Relaxed structures from a DFT study of CH2NH adsorbed on Ni/Si-terminated NiSi(111)

They can include metastable forms and reference structures, such as a clean host or a free molecule. Learned potentials proposed many of the starting structures, and made any amorphous part.

A slab (CH3NNi42Si48), relaxed in rev-vdW-DF2 with the first 51 atoms held:
95
Lattice="12.2077 0 0 -3.6401 9.4845 0 0 0 25" pbc="T T F"
Si 10.925 0.632 6
Si 5.643 3.794 6
Si 0.36 6.955 6
Ni 10.224 2.833 6.214
Ni 4.942 5.995 6.214
Ni -0.341 9.156 6.214
Si 5.426 0.475 6.349
Si 0.144 3.637 6.349
Si 7.069 6.798 6.349
Si 1.746 1.488 6.425
Si 8.671 4.65 6.425
Si 3.389 7.811 6.425
Ni 3.874 2.291 6.56
Ni -1.409 5.453 6.56
Ni 5.516 8.614 6.56
Si 8.455 1.331 6.774
Si 3.172 4.492 6.774
Si -2.11 7.654 6.774
Ni 6.365 2.25 7.511
Ni 1.083 5.412 7.511
Ni 8.008 8.573 7.511
Ni -0.119 1.743 7.78
Ni 6.806 4.905 7.78
Ni 1.523 8.066 7.78
Si 9.998 2.662 8.517
Si 4.716 5.824 8.517
Si -0.567 8.985 8.517
Ni 2.372 1.702 8.731
Ni 9.297 4.863 8.731
Ni 4.015 8.025 8.731
Si 6.102 0.357 8.942
Si 4.499 2.505 8.866
Si 0.82 3.518 8.942
Si -0.783 5.667 8.866
Si 7.745 6.68 8.942
Si 6.142 8.828 8.866
Ni 8.229 1.16 9.077
Ni 2.947 4.321 9.077
Ni -2.336 7.483 9.077
Si 0.603 0.2 9.291
Si 7.528 3.361 9.291
Si 2.246 6.522 9.291
Ni 10.721 1.119 10.028
Ni 5.438 4.28 10.028
Ni 0.156 7.441 10.028
Ni 4.236 0.612 10.296
Ni -1.046 3.773 10.296
Ni 5.879 6.934 10.296
Si 2.147 1.531 11.033
Si 9.072 4.692 11.033
Si 3.789 7.854 11.033
Ni 6.73 0.582 11.248
Ni 1.437 3.701 11.236
Ni 8.355 6.875 11.225
Si 8.869 1.348 11.42
Si 3.572 4.495 11.416
Si -1.727 7.631 11.403
Si 5.17 2.377 11.485
Si -0.121 5.514 11.513
Si 6.812 8.685 11.492
Ni 7.298 3.166 11.597
Ni 2.023 6.326 11.591
Ni -3.256 9.472 11.559
Si 1.384 8.552 11.71
Si -0.347 2.223 11.793
Si 6.62 5.389 11.794
Ni 4.504 6.279 12.532
Ni -0.791 9.416 12.482
Ni 9.753 3.146 12.559
Ni 3.273 2.584 12.849
Ni -1.989 5.816 12.935
Ni 4.944 8.938 12.864
Si 1.249 3.408 13.634
Si 6.538 0.251 13.661
Si 8.201 6.62 13.656
Ni 7.412 8.858 13.717
Ni 5.672 2.443 13.754
Ni 0.458 5.642 13.757
Ni 1.277 8.074 13.844
Si 0.954 0.252 13.88
Ni -0.554 1.907 14
Si 7.819 3.159 13.959
Si 4.241 4.349 14.016
Ni 6.432 4.998 13.978
Si 2.615 6.228 13.957
Si -0.909 7.558 13.978
Si 9.477 1.235 14.054
Si 4.1 0.809 14.217
Si 5.866 7.226 14.219
Si -1.118 4.089 14.27
N -1.672 8.863 15.256
C 3.045 0.296 15.785
H -2.263 8.488 16.013
H 2.568 1.174 16.252
H 0.011 9.248 16.533

A slab (CH3NNi42Si48), relaxed in rev-vdW-DF2 with the first 51 atoms held:
95
Lattice="12.2077 0 0 -3.6401 9.4845 0 0 0 25" pbc="T T F"
Si 10.925 0.632 6
Si 5.643 3.794 6
Si 0.36 6.955 6
Ni 10.224 2.833 6.214
Ni 4.942 5.995 6.214
Ni -0.341 9.156 6.214
Si 5.426 0.475 6.349
Si 0.144 3.637 6.349
Si 7.069 6.798 6.349
Si 1.746 1.488 6.425
Si 8.671 4.65 6.425
Si 3.389 7.811 6.425
Ni 3.874 2.291 6.56
Ni -1.409 5.453 6.56
Ni 5.516 8.614 6.56
Si 8.455 1.331 6.774
Si 3.172 4.492 6.774
Si -2.11 7.654 6.774
Ni 6.365 2.25 7.511
Ni 1.083 5.412 7.511
Ni 8.008 8.573 7.511
Ni -0.119 1.743 7.78
Ni 6.806 4.905 7.78
Ni 1.523 8.066 7.78
Si 9.998 2.662 8.517
Si 4.716 5.824 8.517
Si -0.567 8.985 8.517
Ni 2.372 1.702 8.731
Ni 9.297 4.863 8.731
Ni 4.015 8.025 8.731
Si 6.102 0.357 8.942
Si 4.499 2.505 8.866
Si 0.82 3.518 8.942
Si -0.783 5.667 8.866
Si 7.745 6.68 8.942
Si 6.142 8.828 8.866
Ni 8.229 1.16 9.077
Ni 2.947 4.321 9.077
Ni -2.336 7.483 9.077
Si 0.603 0.2 9.291
Si 7.528 3.361 9.291
Si 2.246 6.522 9.291
Ni 10.721 1.119 10.028
Ni 5.438 4.28 10.028
Ni 0.156 7.441 10.028
Ni 4.236 0.612 10.296
Ni -1.046 3.773 10.296
Ni 5.879 6.934 10.296
Si 2.147 1.531 11.033
Si 9.072 4.692 11.033
Si 3.789 7.854 11.033
Ni 6.73 0.582 11.247
Ni 1.437 3.701 11.236
Ni 8.355 6.875 11.225
Si 8.869 1.348 11.42
Si 3.572 4.496 11.416
Si -1.727 7.632 11.403
Si 5.17 2.377 11.485
Si -0.12 5.515 11.513
Si 6.812 8.685 11.493
Ni 7.298 3.166 11.597
Ni 2.023 6.326 11.591
Ni -3.256 9.473 11.559
Si 1.385 8.552 11.71
Si -0.346 2.223 11.793
Si 6.62 5.389 11.794
Ni 4.504 6.279 12.532
Ni -0.791 9.416 12.482
Ni 9.753 3.145 12.559
Ni 3.273 2.584 12.849
Ni -1.989 5.817 12.934
Ni 4.944 8.938 12.864
Si 1.249 3.408 13.634
Si 6.537 0.251 13.661
Si 8.201 6.621 13.656
Ni 7.412 8.859 13.717
Ni 5.672 2.444 13.754
Ni 0.457 5.642 13.757
Ni 1.275 8.075 13.844
Si 0.955 0.252 13.881
Ni -0.553 1.907 14
Si 7.819 3.159 13.959
Si 4.241 4.351 14.017
Ni 6.431 4.999 13.977
Si 2.614 6.229 13.957
Si -0.91 7.557 13.979
Si 9.478 1.235 14.054
Si 4.099 0.81 14.218
Si 5.866 7.226 14.219
Si -1.119 4.089 14.269
N -1.672 8.863 15.257
C 3.044 0.296 15.787
H -2.263 8.487 16.013
H 2.565 1.174 16.252
H 0.008 9.25 16.537

A slab (CH3NNi42Si48), relaxed in rev-vdW-DF2 with the first 51 atoms held:
95
Lattice="12.2077 0 0 -3.6401 9.4845 0 0 0 25" pbc="T T F"
Si 10.925 0.632 6
Si 5.643 3.794 6
Si 0.36 6.955 6
Ni 10.224 2.833 6.214
Ni 4.942 5.995 6.214
Ni -0.341 9.156 6.214
Si 5.426 0.475 6.349
Si 0.144 3.637 6.349
Si 7.069 6.798 6.349
Si 1.746 1.488 6.425
Si 8.671 4.65 6.425
Si 3.389 7.811 6.425
Ni 3.874 2.291 6.56
Ni -1.409 5.453 6.56
Ni 5.516 8.614 6.56
Si 8.455 1.331 6.774
Si 3.172 4.492 6.774
Si -2.11 7.654 6.774
Ni 6.365 2.25 7.511
Ni 1.083 5.412 7.511
Ni 8.008 8.573 7.511
Ni -0.119 1.743 7.78
Ni 6.806 4.905 7.78
Ni 1.523 8.066 7.78
Si 9.998 2.662 8.517
Si 4.716 5.824 8.517
Si -0.567 8.985 8.517
Ni 2.372 1.702 8.731
Ni 9.297 4.863 8.731
Ni 4.015 8.025 8.731
Si 6.102 0.357 8.942
Si 4.499 2.505 8.866
Si 0.82 3.518 8.942
Si -0.783 5.667 8.866
Si 7.745 6.68 8.942
Si 6.142 8.828 8.866
Ni 8.229 1.16 9.077
Ni 2.947 4.321 9.077
Ni -2.336 7.483 9.077
Si 0.603 0.2 9.291
Si 7.528 3.361 9.291
Si 2.246 6.522 9.291
Ni 10.721 1.119 10.028
Ni 5.438 4.28 10.028
Ni 0.156 7.441 10.028
Ni 4.236 0.612 10.296
Ni -1.046 3.773 10.296
Ni 5.879 6.934 10.296
Si 2.147 1.531 11.033
Si 9.072 4.692 11.033
Si 3.789 7.854 11.033
Ni 6.736 0.564 11.205
Ni 1.444 3.706 11.227
Ni 8.326 6.893 11.349
Si 8.862 1.359 11.398
Si 3.582 4.496 11.415
Si -1.721 7.658 11.412
Si 6.796 8.713 11.426
Si 5.173 2.363 11.502
Si -0.092 5.523 11.465
Ni 7.307 3.163 11.578
Ni 2.037 6.33 11.579
Ni -3.246 9.476 11.565
Si -0.327 2.218 11.802
Si 6.587 5.357 11.792
Si 1.349 8.56 11.776
Ni 9.765 3.133 12.544
Ni 4.487 6.297 12.537
Ni -0.81 9.457 12.584
Ni -1.989 5.752 12.813
Ni 4.909 8.97 12.815
Ni 3.285 2.621 12.859
Si 6.55 0.328 13.611
Si 1.257 3.432 13.635
Ni 7.352 8.918 13.593
Ni 5.714 2.542 13.735
Ni 0.463 5.661 13.712
Si 0.908 0.163 13.927
Si 7.853 3.258 13.947
Si -0.921 7.48 13.882
Si 9.461 1.254 14.031
Ni -0.55 1.905 14.015
Si 4.212 4.41 14.042
Ni 6.417 5.03 14.003
Si 2.592 6.34 13.958
Si 8.264 6.496 13.951
Ni 1.209 8.19 13.966
Si 5.906 7.26 14.094
Si 4.2 0.911 14.27
Si -1.111 4.105 14.251
N -2.125 8.195 15.14
C 9.06 7.206 15.592
H -1.588 8.598 15.923
H 9.566 6.402 16.158
H 8.312 7.696 16.233

A slab (CH3NNi42Si48), relaxed in rev-vdW-DF2 with the first 51 atoms held:
95
Lattice="12.2077 0 0 -3.6401 9.4845 0 0 0 25" pbc="T T F"
Si 10.925 0.632 6
Si 5.643 3.794 6
Si 0.36 6.955 6
Ni 10.224 2.833 6.214
Ni 4.942 5.995 6.214
Ni -0.341 9.156 6.214
Si 5.426 0.475 6.349
Si 0.144 3.637 6.349
Si 7.069 6.798 6.349
Si 1.746 1.488 6.425
Si 8.671 4.65 6.425
Si 3.389 7.811 6.425
Ni 3.874 2.291 6.56
Ni -1.409 5.453 6.56
Ni 5.516 8.614 6.56
Si 8.455 1.331 6.774
Si 3.172 4.492 6.774
Si -2.11 7.654 6.774
Ni 6.365 2.25 7.511
Ni 1.083 5.412 7.511
Ni 8.008 8.573 7.511
Ni -0.119 1.743 7.78
Ni 6.806 4.905 7.78
Ni 1.523 8.066 7.78
Si 9.998 2.662 8.517
Si 4.716 5.824 8.517
Si -0.567 8.985 8.517
Ni 2.372 1.702 8.731
Ni 9.297 4.863 8.731
Ni 4.015 8.025 8.731
Si 6.102 0.357 8.942
Si 4.499 2.505 8.866
Si 0.82 3.518 8.942
Si -0.783 5.667 8.866
Si 7.745 6.68 8.942
Si 6.142 8.828 8.866
Ni 8.229 1.16 9.077
Ni 2.947 4.321 9.077
Ni -2.336 7.483 9.077
Si 0.603 0.2 9.291
Si 7.528 3.361 9.291
Si 2.246 6.522 9.291
Ni 10.721 1.119 10.028
Ni 5.438 4.28 10.028
Ni 0.156 7.441 10.028
Ni 4.236 0.612 10.296
Ni -1.046 3.773 10.296
Ni 5.879 6.934 10.296
Si 2.147 1.531 11.033
Si 9.072 4.692 11.033
Si 3.789 7.854 11.033
Ni 6.723 0.571 11.238
Ni 8.383 6.882 11.212
Ni 1.421 3.725 11.274
Si 8.854 1.357 11.394
Si 3.572 4.486 11.417
Si -1.689 7.686 11.413
Si 5.193 2.369 11.525
Si -0.111 5.543 11.464
Si 6.831 8.69 11.462
Ni 7.328 3.194 11.596
Ni 2.024 6.331 11.585
Ni -3.243 9.48 11.56
Si -0.32 2.214 11.782
Si 6.608 5.399 11.772
Si 1.334 8.556 11.794
Ni 4.471 6.283 12.527
Ni 9.733 3.13 12.604
Ni -0.784 9.475 12.564
Ni -2.006 5.791 12.815
Ni 4.94 8.883 12.803
Ni 3.301 2.61 12.884
Si 6.616 0.316 13.644
Si 8.189 6.606 13.6
Si 1.23 3.425 13.678
Ni 0.433 5.666 13.7
Ni 7.377 8.824 13.689
Ni 5.829 2.554 13.771
Si 0.934 0.031 13.93
Si 9.494 1.156 13.913
Ni 6.392 5.046 13.933
Si 2.575 6.351 13.939
Ni -0.508 1.842 13.955
Si 4.217 4.396 14.046
Si -1.043 7.553 14.012
Ni 1.17 8.194 13.985
Si 4.271 0.931 14.23
Si 7.986 3.361 14.177
Si -1.175 4.136 14.231
Si 5.83 7.224 14.225
N 10.287 3.961 15.784
C 8.852 3.748 15.902
H 8.345 4.643 16.307
H 8.622 2.898 16.571
H -1.399 4.012 16.658
